Relaxed structures from a DFT study of the Σ97 (5 5 12)[1-10] symmetric tilt grain boundary in bcc W

They can include metastable forms and reference structures, such as a clean host or a free molecule. Learned potentials proposed many of the starting structures, and made any amorphous part.

One form of the boundary (W112), relaxed in r2SCAN:
112
Lattice="4.4816 0 0 -2.2408 15.6055 0 0 0 25.9782" pbc="T T T"
W 1.12 14.65 0.193
W 1.12 11.925 0.514
W 1.12 6.429 0.728
W 1.12 9.177 0.658
W 1.12 3.68 0.872
W 1.12 0.955 1.193
W -1.12 13.84 1.653
W -1.12 11.124 1.876
W 3.361 5.628 2.045
W -1.12 8.379 1.974
W 3.361 2.876 2.226
W 3.361 0.134 2.613
W 1.12 13.054 3.05
W 1.12 10.324 3.213
W 1.12 4.823 3.345
W 1.12 7.57 3.277
W 1.12 2.053 3.585
W -1.12 14.94 4.247
W -1.12 9.483 4.541
W -1.12 12.244 4.466
W 3.361 6.729 4.579
W 3.361 3.982 4.659
W 3.361 1.177 4.933
W 1.12 14.168 5.688
W 1.12 5.877 5.839
W 1.12 8.631 5.816
W 1.12 11.399 5.786
W 1.12 3.146 5.891
W 1.12 0.418 7.188
W 3.361 2.26 7.188
W 3.361 5.006 7.188
W 3.361 7.719 7.188
W -1.12 10.506 7.188
W -1.12 13.323 7.188
W 1.12 3.146 8.485
W 1.12 5.877 8.537
W 1.12 8.631 8.559
W 1.12 11.399 8.589
W 1.12 14.168 8.687
W 3.361 1.177 9.442
W 3.361 3.982 9.717
W 3.361 6.729 9.796
W -1.12 9.483 9.834
W -1.12 12.244 9.909
W -1.12 14.94 10.128
W 1.12 2.053 10.79
W 1.12 4.823 11.031
W 1.12 7.57 11.098
W 1.12 10.324 11.162
W 1.12 13.054 11.326
W 3.361 0.134 11.762
W 3.361 2.876 12.149
W 3.361 5.628 12.331
W -1.12 8.379 12.401
W -1.12 11.124 12.499
W -1.12 13.84 12.722
W 1.12 0.955 13.182
W 1.12 3.68 13.503
W 1.12 6.429 13.647
W 1.12 9.177 13.717
W 1.12 11.925 13.862
W 1.12 14.65 14.183
W 3.361 1.766 14.643
W 3.361 4.481 14.865
W 3.361 7.226 14.964
W -1.12 9.978 15.034
W -1.12 12.729 15.216
W -1.12 15.471 15.602
W 1.12 2.551 16.039
W 1.12 5.281 16.202
W 1.12 8.036 16.267
W 1.12 10.782 16.334
W 1.12 13.552 16.574
W 3.361 0.666 17.236
W 3.361 3.361 17.455
W 3.361 6.122 17.53
W -1.12 8.877 17.569
W -1.12 11.623 17.648
W -1.12 14.429 17.923
W 1.12 1.437 18.677
W 1.12 4.207 18.775
W 1.12 6.975 18.805
W 1.12 9.728 18.828
W 1.12 12.459 18.88
W 3.361 2.282 20.177
W 3.361 5.099 20.177
W -1.12 7.886 20.177
W -1.12 10.6 20.177
W -1.12 13.346 20.177
W 1.12 15.187 20.177
W 1.12 6.975 21.548
W 1.12 9.728 21.526
W 1.12 12.459 21.474
W 1.12 4.207 21.578
W 1.12 1.437 21.676
W -1.12 14.429 22.431
W -1.12 11.623 22.706
W 3.361 6.122 22.823
W -1.12 8.877 22.785
W 3.361 3.361 22.899
W 3.361 0.666 23.117
W 1.12 13.552 23.779
W 1.12 10.782 24.02
W 1.12 8.036 24.087
W 1.12 5.281 24.151
W 1.12 2.551 24.315
W -1.12 15.471 24.751
W -1.12 12.729 25.138
W -1.12 9.978 25.32
W 3.361 7.226 25.39
W 3.361 4.481 25.488
W 3.361 1.766 25.711

One form of the boundary (W118), relaxed in r2SCAN:
118
Lattice="4.4816 0 0 -2.2408 15.6055 0 0 0 27.3521" pbc="T T T"
W 0 7.356 0.077
W 0 4.556 0.323
W 0 1.863 0.605
W 2.241 14.811 0.801
W 2.241 12.126 0.986
W 2.241 9.367 1.164
W 2.241 6.542 1.391
W 2.241 3.752 1.712
W 2.241 1.093 2.016
W 0 14.033 2.188
W 0 11.318 2.319
W 0 8.549 2.456
W 0 5.704 2.721
W 0 2.98 3.232
W 0 0.317 3.448
W 2.241 10.483 3.641
W 2.241 13.216 3.552
W 2.241 7.711 3.753
W 2.241 4.865 4.045
W 2.241 2.234 4.686
W 0 15.117 4.811
W 0 9.641 4.902
W 0 12.384 4.859
W 0 6.893 4.977
W 0 4.145 5.97
W 0 1.449 6.198
W 2.241 11.494 6.244
W 2.241 14.257 6.233
W 2.241 6.036 6.263
W 2.241 8.778 6.251
W 0 6.875 7.543
W 0 9.646 7.589
W 0 12.408 7.62
W 0 15.154 7.649
W 2.241 2.291 7.731
W 2.241 4.888 8.477
W 2.241 7.735 8.748
W 2.241 10.51 8.847
W 2.241 13.254 8.918
W 0 0.375 8.998
W 0 3.037 9.197
W 0 5.752 9.811
W 0 8.588 10.041
W 0 11.359 10.163
W 0 14.08 10.276
W 2.241 1.153 10.432
W 2.241 3.803 10.791
W 2.241 6.593 11.122
W 2.241 9.413 11.33
W 2.241 12.169 11.495
W 2.241 14.861 11.657
W 0 1.907 11.86
W 0 4.601 12.175
W 0 7.411 12.43
W 0 10.231 12.65
W 0 12.967 12.866
W 2.241 0.022 13.071
W 2.241 2.683 13.286
W 2.241 5.423 13.525
W 2.241 8.25 13.753
W 2.241 11.05 13.999
W 2.241 13.742 14.281
W 0 0.794 14.477
W 0 3.479 14.662
W 0 6.238 14.84
W 0 9.064 15.067
W 0 11.853 15.388
W 0 14.512 15.692
W 2.241 1.573 15.864
W 2.241 4.287 15.995
W 2.241 7.056 16.133
W 2.241 9.902 16.397
W 2.241 12.626 16.908
W 2.241 15.288 17.124
W 0 2.39 17.228
W 0 5.123 17.317
W 0 7.894 17.429
W 0 10.74 17.721
W 0 13.372 18.362
W 2.241 0.489 18.487
W 2.241 3.222 18.535
W 2.241 5.965 18.578
W 2.241 8.712 18.653
W 2.241 11.46 19.646
W 0 1.349 19.909
W 0 4.111 19.92
W 0 6.828 19.928
W 0 9.57 19.939
W 2.241 14.156 19.874
W 2.241 8.73 21.219
W 2.241 0.451 21.325
W 2.241 3.198 21.296
W 2.241 5.959 21.265
W 0 13.315 21.407
W 0 10.718 22.153
W 0 7.87 22.424
W 0 5.096 22.523
W 0 2.351 22.594
W 2.241 15.231 22.674
W 2.241 12.568 22.873
W 2.241 9.853 23.487
W 2.241 7.017 23.717
W 2.241 4.246 23.839
W 2.241 1.525 23.952
W 0 14.452 24.108
W 0 11.803 24.467
W 0 9.012 24.798
W 0 6.192 25.006
W 0 3.436 25.171
W 0 0.744 25.333
W 2.241 13.698 25.536
W 2.241 11.005 25.851
W 2.241 8.194 26.106
W 2.241 5.374 26.326
W 2.241 2.639 26.542
W 0 15.583 26.747
W 0 12.922 26.962
W 0 10.183 27.201

One form of the boundary (W222), relaxed in r2SCAN:
222
Lattice="8.9633 0 0 2.2408 15.6055 0 0 0 25.8056" pbc="T T T"
W 10.073 13.688 0.148
W 5.614 13.693 0.159
W 5.602 10.923 0.433
W 10.084 10.924 0.432
W 5.602 8.173 0.523
W 10.085 8.171 0.523
W 1.118 5.414 0.587
W 5.605 5.413 0.586
W 1.122 2.682 0.749
W 5.601 2.682 0.747
W 3.365 15.597 1.15
W 7.841 15.587 1.092
W 3.365 12.868 1.539
W 7.839 12.874 1.531
W 3.361 10.118 1.744
W 7.843 10.122 1.733
W 3.362 7.359 1.815
W 7.842 7.362 1.818
W 3.361 4.609 1.917
W 7.843 4.605 1.918
W 3.363 1.88 2.146
W 7.841 1.88 2.142
W 5.605 14.782 2.615
W 10.079 14.774 2.562
W 5.601 12.071 2.909
W 10.084 12.072 2.905
W 1.118 6.556 3.123
W 5.604 6.555 3.124
W 5.6 9.317 3.053
W 10.085 9.316 3.051
W 1.118 3.8 3.258
W 5.604 3.801 3.256
W 1.129 1.07 3.577
W 5.592 1.067 3.558
W 3.373 13.978 4.058
W 7.83 13.981 4.054
W 3.36 11.266 4.272
W 7.844 11.265 4.269
W 7.843 5.743 4.433
W 3.36 5.752 4.427
W 3.362 8.504 4.369
W 7.842 8.505 4.364
W 3.362 2.988 4.592
W 7.841 2.978 4.607
W 7.842 0.249 4.98
W 3.362 0.292 5.164
W 5.602 13.199 5.467
W 10.083 13.204 5.461
W 10.084 10.447 5.599
W 5.602 10.454 5.601
W 1.122 4.916 5.722
W 5.599 4.918 5.723
W 1.119 7.678 5.658
W 5.602 7.676 5.658
W 1.154 2.136 5.938
W 5.568 2.134 5.933
W 3.416 15.094 6.701
W 7.787 15.092 6.698
W 7.843 6.808 6.948
W 3.362 9.578 6.915
W 7.841 9.578 6.915
W 3.365 12.361 6.857
W 7.838 12.366 6.854
W 3.361 4.029 6.99
W 7.841 4.054 7.017
W 3.36 6.789 6.955
W 7.842 1.26 7.299
W 10.081 11.502 8.147
W 5.601 14.32 8.117
W 10.084 14.278 8.093
W 1.147 3.162 8.219
W 5.573 3.164 8.219
W 1.122 5.941 8.194
W 5.599 5.94 8.197
W 5.598 8.711 8.174
W 10.086 8.711 8.177
W 5.602 11.499 8.153
W 3.36 1.543 8.716
W 7.84 2.331 9.514
W 3.357 4.84 9.518
W 7.843 5.008 9.517
W 3.36 7.674 9.536
W 7.843 7.711 9.535
W 7.838 10.481 9.547
W 3.364 10.465 9.553
W 3.359 13.279 9.598
W 7.843 13.281 9.599
W 1.128 0.407 9.862
W 5.589 0.407 9.861
W 1.184 3.023 10.744
W 5.538 3.018 10.751
W 1.133 5.76 10.864
W 5.588 5.758 10.864
W 5.597 8.497 10.89
W 10.087 8.503 10.891
W 5.598 11.281 10.933
W 10.086 11.276 10.929
W 5.601 14.056 11.053
W 10.083 14.051 11.068
W 3.361 1.112 11.503
W 7.842 1.088 11.716
W 3.362 3.845 12.011
W 7.841 3.873 12.032
W 3.36 6.601 12.12
W 7.843 6.606 12.122
W 3.362 9.36 12.173
W 7.841 9.361 12.168
W 3.361 12.118 12.26
W 7.842 12.119 12.262
W 3.372 14.818 12.511
W 7.831 14.82 12.512
W 1.131 1.917 13.05
W 5.59 1.912 13.062
W 1.12 4.681 13.335
W 5.602 4.682 13.336
W 1.119 7.434 13.426
W 5.602 7.433 13.426
W 5.599 10.193 13.489
W 10.086 10.191 13.49
W 5.603 12.924 13.649
W 10.082 12.923 13.652
W 3.364 0.019 13.995
W 7.839 0.009 14.053
W 3.365 2.731 14.434
W 7.839 2.737 14.442
W 3.361 5.484 14.636
W 7.843 5.487 14.647
W 3.362 8.244 14.721
W 7.842 8.247 14.718
W 3.361 11.001 14.82
W 7.843 10.997 14.82
W 3.363 13.726 15.045
W 7.841 13.725 15.049
W 1.125 0.831 15.465
W 5.599 0.823 15.518
W 1.12 3.533 15.808
W 5.603 3.535 15.811
W 1.119 6.29 15.953
W 5.604 6.288 15.955
W 10.086 9.049 16.026
W 5.6 9.051 16.027
W 5.6 11.804 16.159
W 10.086 11.805 16.161
W 5.612 14.538 16.461
W 10.075 14.535 16.48
W 3.374 1.625 16.957
W 7.831 1.627 16.961
W 3.361 4.341 17.172
W 7.845 4.339 17.175
W 3.363 7.101 17.267
W 7.842 7.101 17.271
W 3.362 9.862 17.336
W 7.844 9.854 17.33
W 3.363 12.627 17.509
W 7.842 12.617 17.495
W 3.363 15.356 17.883
W 7.842 15.314 18.067
W 1.121 2.402 18.364
W 5.602 2.407 18.37
W 1.121 5.158 18.502
W 5.602 5.152 18.504
W 5.602 7.93 18.56
W 10.085 7.927 18.561
W 5.605 10.687 18.626
W 10.082 10.689 18.624
W 5.636 13.471 18.836
W 10.05 13.47 18.841
W 3.417 0.513 19.6
W 7.788 0.512 19.603
W 3.366 3.24 19.757
W 7.839 3.245 19.76
W 3.363 6.028 19.818
W 7.842 6.028 19.818
W 3.361 8.798 19.85
W 7.844 8.816 19.858
W 3.363 11.552 19.92
W 7.843 11.577 19.893
W 3.362 14.346 20.201
W 1.121 1.327 20.995
W 5.603 1.285 21.019
W 1.123 4.104 21.05
W 5.602 4.107 21.056
W 1.118 6.894 21.08
W 5.606 6.894 21.077
W 5.606 9.665 21.1
W 10.082 9.665 21.097
W 5.631 12.442 21.122
W 10.057 12.443 21.122
W 7.844 14.062 21.619
W 3.361 7.894 22.438
W 7.844 7.932 22.439
W 3.361 10.597 22.42
W 7.847 10.765 22.421
W 3.364 13.275 22.417
W 3.361 2.325 22.502
W 7.845 2.326 22.501
W 3.366 5.125 22.45
W 7.84 5.14 22.456
W 5.615 15.199 22.764
W 10.076 15.198 22.765
W 10.02 12.583 23.647
W 5.666 12.588 23.654
W 1.118 4.329 23.832
W 5.606 4.325 23.836
W 1.117 7.102 23.794
W 5.607 7.108 23.793
W 5.616 9.848 23.767
W 10.071 9.845 23.767
W 5.603 1.549 23.956
W 1.121 1.554 23.971
W 7.843 14.493 24.406
W 3.362 14.518 24.619
W 3.363 11.732 24.935
W 7.842 11.76 24.914
W 3.361 9 25.025
W 7.844 9.004 25.023
W 3.363 6.245 25.071
W 7.842 6.245 25.075
W 3.362 3.486 25.165
W 7.843 3.487 25.163
W 3.373 0.786 25.415
W 7.832 0.787 25.414

One form of the boundary (W112), relaxed in r2SCAN:
112
Lattice="4.4816 0 0 -2.2408 15.6055 0 0 0 25.9783" pbc="T T T"
W 1.12 11.925 0.286
W 1.12 9.177 0.43
W 1.12 6.429 0.5
W 1.12 3.68 0.644
W 1.12 0.955 0.965
W -1.12 13.84 1.425
W -1.12 11.124 1.648
W -1.12 8.379 1.746
W 3.361 5.628 1.816
W 3.361 2.876 1.998
W 3.361 0.134 2.385
W 1.12 13.054 2.822
W 1.12 7.57 3.049
W 1.12 10.324 2.985
W 1.12 4.823 3.117
W 1.12 2.053 3.357
W -1.12 14.94 4.019
W -1.12 12.244 4.238
W -1.12 9.483 4.313
W 3.361 3.982 4.43
W 3.361 6.729 4.351
W 3.361 1.177 4.705
W 1.12 14.168 5.46
W 1.12 5.877 5.611
W 1.12 8.631 5.588
W 1.12 11.399 5.558
W 1.12 3.146 5.662
W 1.12 0.418 6.959
W 3.361 2.259 6.959
W 3.361 5.006 6.959
W 3.361 7.719 6.959
W -1.12 10.506 6.959
W -1.12 13.323 6.959
W 1.12 3.146 8.256
W 1.12 5.877 8.308
W 1.12 8.631 8.331
W 1.12 11.399 8.361
W 1.12 14.168 8.459
W 3.361 1.177 9.214
W 3.361 3.982 9.488
W 3.361 6.729 9.568
W -1.12 9.483 9.606
W -1.12 12.244 9.681
W -1.12 14.94 9.9
W 1.12 2.053 10.562
W 1.12 4.823 10.802
W 1.12 7.57 10.87
W 1.12 10.324 10.934
W 1.12 13.054 11.097
W 3.361 0.134 11.534
W 3.361 2.876 11.921
W 3.361 5.628 12.102
W -1.12 8.379 12.173
W -1.12 11.124 12.271
W -1.12 13.84 12.494
W 1.12 0.955 12.954
W 1.12 3.68 13.275
W 1.12 6.429 13.419
W 1.12 9.177 13.489
W 1.12 11.925 13.633
W 1.12 14.65 13.954
W 3.361 1.766 14.414
W 3.361 4.481 14.637
W 3.361 7.226 14.735
W -1.12 9.978 14.806
W -1.12 12.729 14.987
W -1.12 15.471 15.374
W 1.12 2.551 15.811
W 1.12 5.281 15.974
W 1.12 8.036 16.038
W 1.12 10.782 16.106
W 1.12 13.552 16.346
W 3.361 0.666 17.008
W 3.361 3.362 17.227
W 3.361 6.122 17.302
W -1.12 8.877 17.34
W -1.12 11.623 17.42
W -1.12 14.429 17.694
W 1.12 1.437 18.449
W 1.12 4.207 18.547
W 1.12 6.975 18.577
W 1.12 9.728 18.6
W 1.12 12.459 18.652
W 3.361 2.282 19.949
W 3.361 5.1 19.949
W -1.12 7.886 19.949
W -1.12 10.6 19.949
W -1.12 13.346 19.949
W 1.12 15.188 19.949
W 1.12 12.459 21.246
W 1.12 6.975 21.32
W 1.12 9.728 21.298
W 1.12 1.437 21.448
W 1.12 4.207 21.35
W -1.12 14.429 22.203
W -1.12 11.623 22.478
W 3.361 6.122 22.595
W -1.12 8.877 22.557
W 3.361 3.362 22.67
W 3.361 0.666 22.889
W 1.12 13.552 23.551
W 1.12 10.782 23.791
W 1.12 5.281 23.923
W 1.12 8.036 23.859
W 1.12 2.551 24.086
W -1.12 15.471 24.523
W -1.12 12.729 24.91
W -1.12 9.978 25.092
W 3.361 7.226 25.162
W 3.361 4.481 25.26
W 3.361 1.766 25.483
W 1.12 14.65 25.943

One form of the boundary (W226), relaxed in r2SCAN:
226
Lattice="8.9633 0 0 2.2408 15.6055 0 0 0 26.2444" pbc="T T T"
W 5.602 13.186 0.031
W 10.085 13.179 0.006
W 5.601 10.448 0.224
W 10.085 10.445 0.221
W 1.12 7.722 0.311
W 5.603 7.722 0.31
W 1.119 4.999 0.414
W 5.604 4.997 0.411
W 5.602 2.265 0.637
W 1.121 2.276 0.68
W 3.366 15.113 1.064
W 7.839 15.113 1.053
W 3.365 12.383 1.402
W 7.84 12.382 1.395
W 3.362 6.933 1.642
W 7.843 6.938 1.64
W 3.362 9.663 1.563
W 7.843 9.662 1.565
W 3.363 4.207 1.766
W 7.841 4.209 1.757
W 7.839 1.457 2.046
W 3.365 1.452 2.061
W 10.083 14.285 2.437
W 5.604 14.305 2.526
W 5.602 11.594 2.783
W 10.085 11.592 2.779
W 5.603 8.871 2.896
W 10.083 8.868 2.895
W 1.119 6.145 2.958
W 5.603 6.144 2.956
W 1.121 3.42 3.092
W 5.601 3.414 3.082
W 1.137 0.621 3.429
W 5.586 0.622 3.423
W 3.377 13.505 3.976
W 7.827 13.504 3.971
W 3.361 8.055 4.225
W 7.843 8.056 4.226
W 3.36 10.789 4.157
W 7.843 10.792 4.156
W 3.361 5.324 4.279
W 7.842 5.329 4.276
W 3.362 2.576 4.43
W 7.841 2.6 4.411
W 10.083 15.378 4.748
W 5.603 15.417 5.132
W 5.601 12.72 5.385
W 10.085 12.726 5.38
W 1.125 4.5 5.548
W 5.596 4.502 5.544
W 1.124 7.215 5.514
W 5.597 7.211 5.514
W 5.6 9.965 5.485
W 10.085 9.965 5.486
W 1.157 1.771 5.671
W 5.565 1.771 5.669
W 3.417 14.726 6.633
W 7.788 14.724 6.629
W 3.36 11.951 6.844
W 7.843 11.955 6.841
W 7.841 1.028 6.923
W 3.362 3.557 6.898
W 7.839 3.713 6.906
W 3.36 6.357 6.884
W 7.842 6.394 6.885
W 3.362 9.126 6.876
W 7.84 9.145 6.878
W 1.144 1.816 8.18
W 5.574 1.81 8.18
W 1.12 4.588 8.227
W 5.6 4.587 8.227
W 1.123 7.331 8.249
W 5.597 7.331 8.248
W 5.601 10.106 8.27
W 10.082 10.109 8.271
W 5.601 12.895 8.31
W 10.084 12.888 8.342
W 5.6 15.604 8.535
W 10.083 15.495 9.107
W 3.361 2.694 9.39
W 7.84 2.706 9.397
W 3.36 5.436 9.486
W 7.842 5.445 9.492
W 3.361 8.19 9.523
W 7.842 8.19 9.522
W 3.363 10.952 9.577
W 7.84 10.955 9.578
W 3.39 13.675 9.74
W 7.813 13.676 9.74
W 1.14 0.764 10.434
W 5.582 0.765 10.44
W 1.123 3.552 10.695
W 5.598 3.551 10.7
W 1.119 6.291 10.793
W 5.602 6.289 10.793
W 5.603 9.029 10.846
W 10.082 9.026 10.847
W 5.602 11.764 10.961
W 10.083 11.766 10.966
W 5.602 14.464 11.235
W 10.083 14.437 11.393
W 3.363 1.599 11.763
W 7.839 1.6 11.783
W 3.362 4.364 12.01
W 7.841 4.359 12.012
W 3.361 7.092 12.105
W 7.842 7.097 12.107
W 3.361 9.828 12.18
W 7.843 9.826 12.18
W 3.369 12.538 12.36
W 7.834 12.538 12.365
W 3.371 15.255 12.765
W 7.832 15.255 12.773
W 1.119 2.426 13.128
W 5.602 2.42 13.154
W 1.119 5.16 13.344
W 5.603 5.157 13.346
W 5.601 7.883 13.433
W 10.084 7.884 13.434
W 5.6 10.609 13.534
W 10.085 10.606 13.536
W 5.602 13.341 13.76
W 10.083 13.33 13.802
W 3.365 0.493 14.175
W 7.838 0.492 14.186
W 3.364 3.224 14.517
W 7.839 3.222 14.525
W 3.361 5.943 14.687
W 7.842 5.943 14.685
W 3.361 8.667 14.762
W 7.842 8.672 14.764
W 3.363 11.396 14.879
W 7.841 11.399 14.888
W 3.365 14.148 15.169
W 7.839 14.154 15.183
W 1.121 1.32 15.559
W 5.6 1.3 15.648
W 1.12 4.014 15.901
W 5.602 4.011 15.906
W 1.121 6.738 16.017
W 5.601 6.735 16.019
W 5.601 9.461 16.078
W 10.085 9.46 16.08
W 5.603 12.191 16.204
W 10.083 12.186 16.214
W 5.618 14.984 16.545
W 10.067 14.985 16.552
W 3.377 2.101 17.093
W 7.827 2.101 17.098
W 3.361 4.813 17.279
W 7.844 4.816 17.279
W 3.361 7.549 17.349
W 7.843 7.551 17.347
W 3.362 10.276 17.398
W 7.844 10.281 17.401
W 3.363 13.006 17.533
W 7.842 13.029 17.552
W 1.121 0.228 17.871
W 5.601 0.189 18.254
W 1.119 2.88 18.502
W 5.603 2.885 18.508
W 1.119 5.64 18.608
W 5.604 5.64 18.607
W 5.607 8.394 18.636
W 10.08 8.39 18.637
W 5.609 11.103 18.666
W 10.079 11.106 18.67
W 5.639 13.835 18.791
W 10.048 13.834 18.793
W 3.416 0.881 19.751
W 7.787 0.88 19.755
W 3.361 3.651 19.963
W 7.844 3.655 19.966
W 3.364 6.461 20.001
W 7.842 6.479 19.998
W 3.362 9.212 20.007
W 7.844 9.249 20.006
W 3.365 11.892 20.028
W 7.843 12.048 20.02
W 3.363 14.577 20.045
W 5.604 11.018 21.349
W 10.084 11.017 21.349
W 5.63 13.795 21.303
W 10.06 13.79 21.303
W 5.603 2.71 21.433
W 1.122 5.496 21.393
W 5.603 5.5 21.393
W 5.607 8.275 21.37
W 10.081 8.274 21.371
W 1.12 2.717 21.464
W 5.605 0.002 21.657
W 1.121 0.11 22.229
W 3.364 12.899 22.52
W 7.843 12.912 22.512
W 3.362 7.416 22.645
W 7.844 7.416 22.646
W 3.362 10.161 22.614
W 7.844 10.169 22.608
W 3.364 4.65 22.7
W 7.841 4.654 22.699
W 3.391 1.93 22.862
W 7.814 1.931 22.862
W 5.622 14.841 23.562
W 10.064 14.842 23.557
W 5.606 12.055 23.822
W 10.081 12.053 23.817
W 5.602 9.317 23.916
W 10.085 9.315 23.915
W 1.122 6.58 23.969
W 5.601 6.576 23.968
W 1.121 3.839 24.088
W 5.602 3.842 24.083
W 5.602 1.142 24.357
W 1.121 1.169 24.515
W 3.365 14.005 24.906
W 7.841 14.007 24.885
W 3.363 11.246 25.134
W 7.842 11.242 25.132
W 3.362 8.509 25.23
W 7.843 8.513 25.227
W 3.361 5.78 25.302
W 7.843 5.778 25.302
W 3.37 3.067 25.487
W 7.835 3.067 25.482
W 3.372 0.35 25.896
W 7.833 0.351 25.887

The cleaved cell (W112), relaxed in r2SCAN:
112
Lattice="4.4816 0 0 -2.2408 15.6055 0 0 0 38.9782" pbc="T T F"
W 3.363 2.4 6.989
W 3.363 5.039 7.178
W 3.363 7.763 7.362
W -1.119 10.519 7.584
W -1.119 13.33 7.801
W 1.122 0.455 7.993
W 1.122 3.182 8.143
W 1.122 5.915 8.33
W 1.122 8.665 8.539
W 1.122 11.411 8.738
W 1.122 14.168 8.982
W 3.363 1.292 9.256
W 3.363 4.05 9.529
W 3.363 6.777 9.712
W -1.119 9.516 9.907
W -1.119 12.27 10.117
W -1.119 15.014 10.39
W 1.122 2.128 10.667
W 1.122 4.837 10.882
W 1.122 7.553 11.056
W 1.122 10.306 11.248
W 1.122 13.061 11.473
W 3.363 0.194 11.775
W 3.363 2.901 12.057
W 3.363 5.609 12.267
W -1.119 8.34 12.432
W -1.119 11.102 12.613
W -1.119 13.867 12.853
W 1.122 1.001 13.177
W 1.122 3.695 13.434
W 1.122 6.398 13.605
W 1.122 9.14 13.744
W 1.122 11.917 13.945
W 1.122 14.688 14.227
W 3.363 1.794 14.591
W 3.363 4.483 14.813
W 3.363 7.203 14.947
W -1.119 9.953 15.071
W -1.119 12.737 15.287
W -1.119 15.508 15.635
W 1.122 2.57 16.012
W 1.122 5.272 16.17
W 1.122 8.003 16.261
W 1.122 10.755 16.363
W 1.122 13.564 16.618
W 3.363 0.679 17.221
W 3.363 3.357 17.434
W 3.363 6.094 17.519
W -1.119 8.841 17.58
W -1.119 11.596 17.68
W -1.119 14.434 17.961
W 1.122 1.442 18.683
W 1.122 4.189 18.78
W 1.122 6.939 18.808
W 1.122 9.686 18.84
W 1.122 12.43 18.894
W 3.363 2.272 20.179
W 3.363 5.074 20.18
W -1.119 7.85 20.182
W -1.119 10.556 20.184
W -1.119 13.3 20.185
W 1.122 15.178 20.182
W 1.122 9.696 21.528
W 1.122 12.428 21.473
W 1.122 4.191 21.593
W 1.122 6.947 21.558
W 1.122 1.439 21.701
W -1.119 14.428 22.415
W -1.119 11.602 22.702
W 3.363 6.102 22.85
W -1.119 8.848 22.796
W 3.363 3.363 22.929
W 3.363 0.682 23.145
W 1.122 13.575 23.748
W 1.122 10.763 24.006
W 1.122 8.011 24.102
W 1.122 5.274 24.191
W 1.122 2.568 24.359
W -1.119 15.497 24.744
W -1.119 12.73 25.094
W -1.119 9.946 25.3
W 3.363 7.195 25.416
W 3.363 4.478 25.541
W 3.363 1.789 25.748
W 1.122 14.688 26.137
W 1.122 11.919 26.416
W 1.122 9.138 26.607
W 1.122 6.397 26.741
W 1.122 3.688 26.917
W 1.122 0.997 27.196
W -1.119 13.87 27.546
W -1.119 11.109 27.783
W -1.119 8.347 27.965
W 3.363 5.623 28.112
W 3.363 2.921 28.303
W 3.363 0.216 28.595
W 1.122 13.082 28.895
W 1.122 10.317 29.12
W 1.122 7.564 29.301
W 1.122 4.838 29.463
W 1.122 2.089 29.716
W -1.119 14.978 30.022
W -1.119 12.214 30.286
W -1.119 9.455 30.483
W 3.363 6.703 30.681
W 3.363 3.972 30.837
W 3.363 1.269 30.999
W 1.122 14.149 31.203
W 1.122 11.32 31.432
W 1.122 8.545 31.652
W 1.122 5.817 31.821
W 1.122 3.164 31.99

The cleaved cell (W112, net moment 0.9 μB), relaxed in r2SCAN:
112
Lattice="4.4816 0 0 -2.2408 15.6055 0 0 0 38.9782" pbc="T T F"
W 1.122 4.091 6.582
W 3.363 2.675 7.401
W 3.363 5.152 7.661
W -1.119 7.852 7.961
W -1.119 10.556 8.198
W -1.119 13.324 8.431
W 1.122 0.429 8.629
W 1.122 3.17 8.829
W 1.122 5.983 8.856
W 1.122 8.706 9.152
W 1.122 11.435 9.366
W 1.122 14.172 9.609
W 3.363 1.283 9.863
W 3.363 4.068 10.118
W 3.363 6.796 10.304
W -1.119 9.54 10.524
W -1.119 12.282 10.75
W -1.119 15.017 11.007
W 1.122 2.125 11.309
W 1.122 4.851 11.485
W 1.122 7.569 11.66
W 1.122 10.321 11.869
W 1.122 13.074 12.106
W 3.363 0.203 12.37
W 3.363 2.916 12.653
W 3.363 5.627 12.855
W -1.119 8.356 13.039
W -1.119 11.113 13.242
W -1.119 13.885 13.484
W 1.122 1.015 13.781
W 1.122 3.713 14.041
W 1.122 6.416 14.208
W 1.122 9.152 14.361
W 1.122 11.93 14.571
W 1.122 14.705 14.857
W 3.363 1.806 15.193
W 3.363 4.5 15.407
W 3.363 7.213 15.549
W -1.119 9.967 15.69
W -1.119 12.749 15.918
W -1.119 15.524 16.27
W 1.122 2.595 16.607
W 1.122 5.288 16.773
W 1.122 8.014 16.87
W 1.122 10.765 16.988
W 1.122 13.577 17.256
W 3.363 0.702 17.792
W 3.363 3.379 18.027
W 3.363 6.103 18.124
W -1.119 8.842 18.192
W -1.119 11.599 18.304
W -1.119 14.422 18.597
W 1.122 1.457 19.25
W 1.122 4.196 19.386
W 1.122 6.942 19.421
W 1.122 9.681 19.453
W 1.122 12.413 19.537
W 1.122 15.155 20.488
W 3.363 2.248 20.747
W 3.363 5.061 20.79
W -1.119 7.831 20.795
W -1.119 10.544 20.808
W -1.119 13.275 20.83
W 1.122 9.676 22.145
W 1.122 12.441 22.112
W 1.122 4.148 22.206
W 1.122 6.914 22.174
W 1.122 1.393 22.287
W -1.119 14.405 23.056
W -1.119 11.574 23.328
W -1.119 8.82 23.409
W 3.363 3.315 23.539
W 3.363 6.065 23.457
W 3.363 0.64 23.748
W 1.122 13.536 24.404
W 1.122 10.729 24.624
W 1.122 7.971 24.717
W 1.122 5.228 24.806
W 1.122 2.518 24.97
W -1.119 15.458 25.382
W -1.119 12.692 25.727
W -1.119 9.904 25.917
W 3.363 7.156 26.023
W 3.363 4.433 26.144
W 3.363 1.751 26.383
W 1.122 14.658 26.765
W 1.122 11.876 27.04
W 1.122 9.097 27.22
W 1.122 6.35 27.361
W 1.122 3.65 27.541
W 1.122 0.967 27.854
W -1.119 13.836 28.171
W -1.119 11.064 28.406
W -1.119 8.311 28.572
W 3.363 5.586 28.713
W 3.363 2.888 28.932
W 3.363 0.18 29.238
W 1.122 13.039 29.516
W 1.122 10.273 29.741
W 1.122 7.522 29.903
W 1.122 4.762 30.109
W 1.122 2.063 30.361
W -1.119 14.935 30.653
W -1.119 12.169 30.896
W -1.119 9.393 31.116
W 3.363 6.646 31.267
W 3.363 3.933 31.364
W 3.363 1.232 31.56
W 1.122 14.054 31.819
W 1.122 11.265 32.069
W 1.122 8.505 32.249
W 1.122 5.832 32.396
